Relaxed crystal structures

GdInO3 (Ibca), relaxed in r2SCAN:
{"group": "Ibca", "cell": {"a": 10.448, "b": 10.519, "c": 10.524}, "sites": [["In", "8b", 0.25, 0.25, 0.25], ["In", "8c", 0.9656, 0, 0.25], ["Gd", "8d", 0.25, 0.97, 0], ["Gd", "8e", 0, 0.25, 0.9659], ["O", "16f", 0.3914, 0.1495, 0.3748], ["O", "16f", 0.3835, 0.3937, 0.1572], ["O", "16f", 0.1585, 0.375, 0.3838]]}

GdScO3 (P63cm), relaxed in r2SCAN:
{"group": "P6_3cm", "cell": {"a": 6.235, "c": 12.261}, "sites": [["Gd", "2a", 0, 0, 0], ["Gd", "4b", "1/3", "2/3", 0.0394], ["Sc", "6c", 0.3338, 0, 0.2733], ["O", "2a", 0, 0, 0.2972], ["O", "4b", "1/3", "2/3", 0.2546], ["O", "6c", 0.3079, 0, 0.1071], ["O", "6c", 0.3587, 0, 0.4385]]}
